Relaxed structures from a DFT study of Ga on P's site at the perfect screw dislocation in InP (F-43m)

They can include metastable forms and reference structures, such as a clean host or a free molecule. Learned potentials proposed many of the starting structures, and made any amorphous part.

The defect in the dipole's cell (GaIn288P287), relaxed in r2SCAN:
576
Lattice="22.1075 -20.4519 2.0873 21.4886 20.4519 -2.0897 0 0 16.707" pbc="T T T"
In 31.319 10.659 -1.016
P 14.4 9.706 -0.804
P 28.898 9.851 -0.793
In 14.394 7.152 -0.711
P 19.256 6.372 -0.551
P 26.503 6.426 -0.61
P 21.649 9.803 -0.573
In 16.803 10.586 -0.643
In 24.058 10.676 -0.614
P 16.798 13.144 -0.611
In 26.456 14.112 -0.635
In 21.662 7.246 -0.53
P 24.047 13.235 -0.538
In 19.201 14.019 -0.511
P 19.173 16.574 -0.344
In 21.57 17.461 -0.321
In 42.324 0.413 0.031
In 34.92 0.559 0.039
P 21.466 20.007 -0.023
In 6.005 0.495 0.11
P 26.785 -3.787 0.395
In 14.702 -3.072 0.408
In 31.597 0.63 0.447
P 5.908 3.033 0.416
In 29.207 -2.913 0.486
In 37.445 3.816 0.484
P 12.349 -4.039 0.739
P 35.017 3.032 0.725
In 8.321 3.839 0.677
P 31.63 -7.238 0.845
In 12.285 -6.555 0.822
P 8.327 6.405 0.779
In 32.557 7.258 0.933
P 10.751 9.762 1.01
P 32.551 9.817 1.038
In 10.746 7.199 1.125
P 9.836 -7.236 1.189
In 34.034 -6.407 1.232
In 13.178 10.565 1.246
P 33.984 -3.827 1.327
In 30.139 3.968 1.311
P 30.125 6.503 1.253
In 27.691 10.709 1.324
P 13.233 2.884 1.372
P 15.621 6.327 1.411
P 27.692 13.272 1.418
P 11.148 -0.61 1.52
In 18.029 7.198 1.522
In 25.288 7.28 1.481
P 18.021 9.756 1.459
P 25.281 9.84 1.462
In 20.428 10.63 1.517
In 15.577 14.006 1.46
P 4.936 -3.781 1.648
In 36.397 -3.021 1.619
In 7.334 -2.874 1.567
P 27.767 3.01 1.609
In 15.633 3.77 1.574
P 22.88 6.406 1.564
P 20.414 13.187 1.575
In 22.819 14.063 1.569
P 20.504 2.966 1.724
In 22.904 3.849 1.711
P 22.782 16.616 1.748
In 27.826 0.441 1.903
P 36.224 -0.462 2.013
P 25.426 -0.409 2.027
In 13.462 0.379 1.999
In 20.609 0.421 2.042
P 18.215 -0.466 2.099
In 38.669 0.397 2.119
In 2.359 0.454 2.086
P 7.226 -0.355 2.174
P 20.786 -17.491 2.414
In 23.191 -16.604 2.416
P 23.123 -3.828 2.378
In 18.292 -3.013 2.376
In 25.527 -2.947 2.427
P 15.891 -3.887 2.521
P 38.65 2.937 2.53
In 4.708 3.873 2.52
P 23.174 -14.049 2.565
In 18.346 -13.234 2.614
In 25.583 -13.179 2.641
In 20.747 -9.812 2.612
P 20.74 -7.255 2.553
In 23.148 -6.382 2.558
P 15.933 -14.082 2.728
P 18.338 -10.678 2.67
P 25.588 -10.618 2.666
P 28.008 -7.183 2.71
In 15.899 -6.44 2.664
P 30.47 -3.766 2.697
In 11.035 -3.013 2.698
In 27.997 -9.744 2.804
P 9.55 3.118 2.837
In 13.489 -9.84 2.892
P 13.492 -7.287 2.925
In 30.432 -6.342 2.891
In 33.781 3.867 2.907
P 33.778 6.417 2.99
In 9.476 0.584 3.09
In 31.328 10.688 3.164
P 35.292 -7.334 3.297
In 8.623 -6.321 3.322
In 31.297 0.656 3.342
P 11.986 6.335 3.264
P 31.346 3.189 3.418
In 11.989 3.765 3.386
In 28.903 7.31 3.379
P 14.39 9.74 3.377
P 28.906 9.866 3.391
P 8.659 -3.748 3.52
In 32.843 -3.048 3.511
In 14.399 7.18 3.469
In 16.799 10.601 3.531
In 26.452 14.103 3.536
P 19.248 6.354 3.626
P 26.503 6.433 3.562
In 21.655 7.235 3.646
P 21.647 9.793 3.604
In 24.055 10.668 3.564
P 16.789 13.162 3.561
P 24.045 13.226 3.638
P 37.665 -3.884 3.679
P 16.861 2.913 3.709
In 26.528 3.873 3.68
In 19.196 14.031 3.668
In 40.066 -3.015 3.84
In 3.693 -2.948 3.782
P 24.127 3.003 3.81
In 19.269 3.797 3.786
P 19.16 16.588 3.835
In 21.561 17.47 3.864
P 39.982 -0.465 4.132
P 21.836 -0.44 4.134
P 29.04 -0.364 4.053
In 16.906 0.378 4.126
In 24.22 0.457 4.094
P 14.465 -0.487 4.244
P 3.52 -0.415 4.165
In 42.376 0.42 4.176
In 5.894 0.455 4.248
P 21.454 20.017 4.174
In 35.271 0.403 4.264
In 21.908 -2.985 4.445
P 24.413 -17.453 4.484
In 19.571 -16.644 4.532
P 19.509 -3.868 4.472
In 19.529 -6.42 4.639
P 26.753 -3.783 4.57
In 14.637 -3.03 4.583
P 5.935 3.016 4.593
P 19.554 -14.085 4.686
P 26.797 -14.024 4.735
In 21.962 -13.209 4.662
P 21.959 -10.65 4.703
In 24.37 -9.778 4.741
P 17.124 -7.289 4.737
P 24.366 -7.218 4.667
In 29.157 -2.893 4.656
P 32.983 -0.64 4.744
In 37.425 3.794 4.669
In 17.127 -9.842 4.774
In 26.777 -6.344 4.765
In 14.719 -13.249 4.856
In 29.207 -13.177 4.919
P 14.719 -10.699 4.938
P 29.208 -10.621 4.909
P 12.194 -3.767 4.888
P 35.026 2.91 4.88
In 8.321 3.957 4.897
P 31.639 -7.262 5.024
In 12.23 -6.359 4.992
P 8.313 6.489 4.968
In 31.631 -9.821 5.142
In 32.536 7.259 5.122
P 10.753 9.775 5.187
P 32.543 9.816 5.216
In 10.754 7.214 5.298
P 9.83 -7.199 5.371
In 34.086 -6.579 5.391
P 30.115 6.468 5.449
P 34.148 -4.058 5.476
In 13.176 10.572 5.455
In 27.678 10.711 5.501
P 13.216 2.82 5.584
In 30.097 3.913 5.557
P 15.616 6.3 5.583
P 18.018 9.751 5.629
P 25.275 9.829 5.639
P 27.673 13.265 5.599
In 7.354 -2.918 5.72
P 22.876 6.401 5.74
In 18.023 7.188 5.697
In 25.283 7.269 5.659
In 20.426 10.629 5.692
P 20.415 13.189 5.749
In 15.582 13.982 5.657
In 22.823 14.068 5.745
P 4.94 -3.796 5.821
In 36.495 -3.076 5.806
P 27.709 3.042 5.796
In 15.621 3.737 5.761
P 20.506 2.963 5.897
In 22.908 3.846 5.886
P 22.787 16.624 5.924
In 9.449 0.545 6.044
In 27.789 0.498 6.092
P 18.21 -0.48 6.195
P 36.564 -0.537 6.211
P 25.401 -0.401 6.217
In 20.596 0.415 6.176
P 7.104 -0.414 6.306
In 38.893 0.403 6.296
In 2.359 0.453 6.302
In 13.36 0.341 6.432
In 18.276 -3.022 6.534
P 20.8 -17.488 6.589
In 23.2 -16.606 6.589
P 23.119 -3.829 6.565
In 25.52 -2.939 6.616
P 23.181 -14.051 6.741
P 20.737 -7.258 6.738
In 23.145 -6.384 6.74
P 15.877 -3.903 6.653
P 38.681 2.932 6.697
In 4.707 3.872 6.673
In 18.339 -13.24 6.793
In 25.588 -13.179 6.819
P 25.583 -10.623 6.841
In 20.744 -9.815 6.793
In 15.894 -6.455 6.823
P 30.414 -3.816 6.834
P 15.928 -14.101 6.918
P 18.334 -10.683 6.855
P 27.99 -7.214 6.88
In 13.481 -9.845 7.031
In 27.997 -9.772 6.977
P 13.478 -7.29 7.022
P 32.947 -0.629 6.992
P 9.537 2.98 6.965
In 30.407 -6.375 7.056
In 11.04 -3.123 7.132
In 33.731 3.792 7.056
P 33.763 6.361 7.151
In 31.316 10.667 7.347
In 32.839 -3.153 7.439
P 11.97 6.326 7.434
P 35.284 -7.327 7.538
In 8.601 -6.341 7.515
In 11.939 3.762 7.537
In 28.884 7.323 7.545
P 14.404 9.697 7.545
P 11.151 -0.608 7.611
P 31.325 3.016 7.585
In 14.396 7.144 7.64
P 28.891 9.87 7.566
P 8.608 -3.784 7.734
P 26.492 6.431 7.748
In 16.804 10.582 7.711
In 24.06 10.673 7.741
P 16.798 13.14 7.747
In 26.455 14.11 7.721
P 19.258 6.369 7.804
In 21.666 7.241 7.827
P 21.65 9.8 7.781
P 24.047 13.232 7.817
In 19.198 14.021 7.848
P 37.673 -3.916 7.91
P 16.896 2.926 7.894
In 26.511 3.874 7.899
In 40.064 -3.027 8.039
In 3.702 -2.937 7.956
P 24.11 3.001 7.998
In 19.293 3.816 7.964
P 19.162 16.577 8.027
In 21.56 17.461 8.044
P 28.883 -0.436 8.229
In 35.143 0.345 8.17
P 21.772 -0.439 8.314
In 17.117 0.4 8.302
In 24.162 0.452 8.269
P 14.78 -0.532 8.397
P 39.998 -0.483 8.388
P 3.591 -0.4 8.358
In 42.374 0.417 8.393
P 21.444 20.004 8.373
In 5.997 0.492 8.469
In 31.204 0.572 8.455
P 19.48 -3.866 8.646
In 21.882 -2.985 8.619
P 24.411 -17.45 8.665
In 19.588 -16.631 8.707
P 26.744 -3.812 8.745
In 21.967 -13.21 8.836
P 24.359 -7.231 8.845
In 19.51 -6.421 8.815
In 14.704 -3.072 8.763
In 29.154 -2.939 8.837
P 5.906 3.031 8.772
In 37.401 3.752 8.819
P 19.56 -14.079 8.861
P 26.801 -14.023 8.914
P 21.959 -10.654 8.88
In 24.368 -9.787 8.92
P 17.1 -7.287 8.916
In 26.769 -6.366 8.94
In 14.692 -13.249 9.03
In 17.106 -9.846 8.952
P 35 2.832 9.007
In 8.318 3.835 9.03
In 29.205 -13.157 9.13
P 14.687 -10.685 9.113
P 29.212 -10.604 9.1
P 12.35 -4.037 9.093
P 8.324 6.401 9.132
P 31.633 -7.242 9.196
In 12.285 -6.553 9.178
In 31.641 -9.807 9.324
In 32.552 7.243 9.288
P 10.748 9.752 9.361
P 32.55 9.805 9.393
P 9.835 -7.229 9.546
In 10.744 7.191 9.477
In 34.036 -6.413 9.567
P 34.013 -3.829 9.644
P 30.113 6.51 9.607
In 13.175 10.552 9.591
P 13.233 2.884 9.727
In 30.126 3.978 9.673
In 27.689 10.71 9.69
P 15.621 6.326 9.767
In 25.287 7.279 9.845
P 18.02 9.753 9.815
P 25.279 9.838 9.82
P 27.692 13.272 9.775
In 15.567 13.988 9.819
In 7.332 -2.874 9.922
P 11.149 -0.609 9.874
In 15.634 3.769 9.929
P 22.881 6.401 9.924
In 18.029 7.195 9.876
In 20.427 10.627 9.871
P 20.412 13.184 9.931
In 22.818 14.059 9.925
P 4.934 -3.783 10.004
In 36.433 -3.042 9.978
P 27.75 3.01 9.968
P 20.508 2.962 10.086
In 22.909 3.844 10.081
P 22.778 16.613 10.107
P 36.284 -0.494 10.323
In 27.699 0.441 10.3
P 25.329 -0.425 10.399
In 13.464 0.379 10.354
In 20.616 0.418 10.415
P 18.22 -0.468 10.462
P 7.223 -0.355 10.531
In 2.342 0.447 10.461
In 38.699 0.386 10.452
P 23.1 -3.842 10.732
In 18.292 -3.016 10.734
P 20.801 -17.487 10.77
In 23.201 -16.601 10.772
In 25.502 -2.961 10.784
P 23.177 -14.047 10.92
P 20.726 -7.269 10.907
In 23.132 -6.395 10.912
P 15.89 -3.89 10.877
P 38.64 2.925 10.872
In 4.703 3.866 10.877
In 18.324 -13.259 10.965
In 25.585 -13.182 10.996
P 18.324 -10.699 11.024
P 25.585 -10.623 11.02
In 20.734 -9.827 10.966
In 15.897 -6.445 11.019
P 30.455 -3.787 11.018
P 15.913 -14.133 11.075
P 27.998 -7.196 11.061
In 11.036 -3.012 11.052
In 13.486 -9.847 11.247
In 27.994 -9.754 11.159
In 30.421 -6.355 11.239
P 9.548 3.118 11.191
In 33.783 3.783 11.202
P 13.491 -7.293 11.279
In 31.246 0.61 11.323
P 33.782 6.354 11.318
In 9.475 0.583 11.443
In 31.327 10.684 11.515
P 35.286 -7.35 11.632
P 11.983 6.334 11.618
In 8.622 -6.318 11.678
P 31.353 3.124 11.724
In 11.987 3.764 11.74
In 28.912 7.293 11.748
P 14.383 9.743 11.731
In 32.841 -3.054 11.792
In 14.395 7.182 11.822
P 28.909 9.854 11.752
P 8.66 -3.747 11.874
P 26.507 6.431 11.926
In 16.795 10.598 11.887
In 24.054 10.666 11.92
P 16.781 13.157 11.921
In 26.453 14.101 11.893
P 19.247 6.353 11.982
In 21.654 7.233 12.002
P 21.646 9.791 11.958
P 24.046 13.224 11.991
In 19.188 14.028 12.022
P 37.642 -3.906 12.061
In 3.69 -2.953 12.139
P 16.861 2.913 12.066
In 19.269 3.796 12.144
In 26.544 3.871 12.051
In 40.035 -3.021 12.209
P 24.141 3 12.181
P 19.147 16.585 12.194
In 21.55 17.465 12.219
P 29.054 -0.371 12.356
P 39.882 -0.475 12.547
P 3.516 -0.42 12.529
P 21.847 -0.439 12.516
In 16.907 0.378 12.484
In 35.237 0.399 12.528
In 24.237 0.454 12.507
P 21.429 20.011 12.535
P 14.466 -0.487 12.599
In 42.3 0.404 12.565
In 5.891 0.452 12.606
P 32.936 -0.631 12.723
P 24.407 -17.458 12.844
P 19.51 -3.871 12.83
In 21.91 -2.986 12.807
In 19.559 -16.648 12.877
P 26.745 -3.795 12.914
In 14.638 -3.031 12.938
P 5.933 3.013 12.95
P 19.547 -14.09 13.037
In 21.955 -13.214 13.013
P 24.357 -7.226 13.018
In 19.526 -6.425 12.995
In 29.15 -2.9 12.975
In 37.413 3.788 13.012
P 26.791 -14.032 13.091
P 21.952 -10.656 13.056
In 17.122 -9.853 13.127
In 24.362 -9.785 13.093
P 17.121 -7.297 13.091
In 26.768 -6.354 13.114
In 14.71 -13.272 13.199
P 12.194 -3.769 13.242
P 35.02 2.899 13.22
In 29.202 -13.188 13.273
P 14.715 -10.718 13.288
P 29.199 -10.636 13.264
In 12.23 -6.361 13.345
In 8.319 3.955 13.252
P 8.311 6.486 13.323
P 31.625 -7.288 13.368
In 32.546 7.239 13.446
In 31.622 -9.839 13.493
P 10.749 9.774 13.543
P 32.546 9.801 13.558
P 9.831 -7.202 13.724
In 34.074 -6.609 13.727
In 10.752 7.214 13.654
P 34.087 -4.105 13.796
P 30.142 6.409 13.799
In 13.171 10.578 13.811
P 13.213 2.821 13.938
In 30.155 3.835 13.897
P 15.612 6.304 13.937
In 27.681 10.706 13.856
In 18.019 7.189 14.05
In 25.284 7.27 14.017
P 18.016 9.751 13.984
P 25.275 9.829 13.995
In 20.424 10.628 14.044
P 27.675 13.26 13.953
In 15.567 13.986 14.012
In 7.357 -2.92 14.073
In 15.617 3.74 14.114
P 22.877 6.403 14.096
P 20.416 13.187 14.098
In 22.824 14.066 14.096
P 4.944 -3.798 14.173
In 36.412 -3.11 14.166
P 27.751 3.023 14.156
In 22.912 3.849 14.244
P 20.51 2.964 14.254
P 22.794 16.622 14.27
In 9.452 0.546 14.395
In 20.599 0.417 14.545
In 27.948 0.484 14.483
P 18.213 -0.479 14.554
P 25.513 -0.388 14.602
P 36.269 -0.57 14.654
P 7.11 -0.415 14.658
In 2.34 0.45 14.657
In 38.684 0.356 14.709
In 13.357 0.342 14.785
P 20.774 -17.498 14.943
In 23.179 -16.619 14.944
P 23.138 -3.821 14.921
In 18.278 -3.022 14.89
P 15.879 -3.903 15.007
In 25.544 -2.931 14.972
In 4.7 3.869 15.026
P 23.168 -14.063 15.094
In 18.336 -13.243 15.146
In 20.744 -9.814 15.148
P 20.743 -7.255 15.092
In 23.152 -6.379 15.095
Ga 33.053 -0.742 15.073
P 38.636 2.912 15.057
In 25.576 -13.192 15.173
P 18.335 -10.684 15.209
P 25.569 -10.637 15.194
P 27.969 -7.238 15.23
In 15.894 -6.456 15.176
P 30.37 -3.869 15.17
P 15.927 -14.106 15.266
In 27.982 -9.791 15.331
P 9.538 2.98 15.32
In 13.481 -9.85 15.379
P 13.479 -7.294 15.373
In 30.387 -6.412 15.399
In 33.751 3.844 15.406
In 11.04 -3.124 15.484
P 33.776 6.401 15.495
In 32.785 -3.203 15.795
P 11.97 6.329 15.79
P 35.269 -7.321 15.895
In 8.602 -6.344 15.867
In 11.939 3.765 15.892
In 28.904 7.299 15.883
P 11.149 -0.61 15.965
P 31.391 2.975 15.969
P 8.609 -3.787 16.087
P 16.892 2.928 16.244
In 26.531 3.868 16.241
P 37.641 -3.909 16.262
In 3.707 -2.937 16.304
P 24.126 3 16.348
In 19.288 3.82 16.313
In 40.038 -3.034 16.393
P 29.22 -0.386 16.607
In 24.212 0.451 16.623
P 14.774 -0.533 16.749
P 39.93 -0.489 16.743
P 3.602 -0.399 16.698
P 21.809 -0.43 16.669
In 17.108 0.402 16.652
P 24.401 -17.453 17.018
P 19.493 -3.858 17
In 21.897 -2.977 16.973
In 19.555 -16.655 17.06
P 19.55 -14.095 17.215
In 21.958 -13.216 17.189
P 21.96 -10.657 17.233
P 24.373 -7.221 17.199
In 19.518 -6.413 17.169
P 26.797 -14.026 17.267
In 17.114 -9.835 17.305
In 24.369 -9.781 17.273
P 17.108 -7.277 17.269
In 26.786 -6.348 17.291
In 14.708 -13.231 17.378
In 29.202 -13.159 17.485
P 14.695 -10.669 17.464
P 29.209 -10.605 17.454
In 31.638 -9.803 17.68
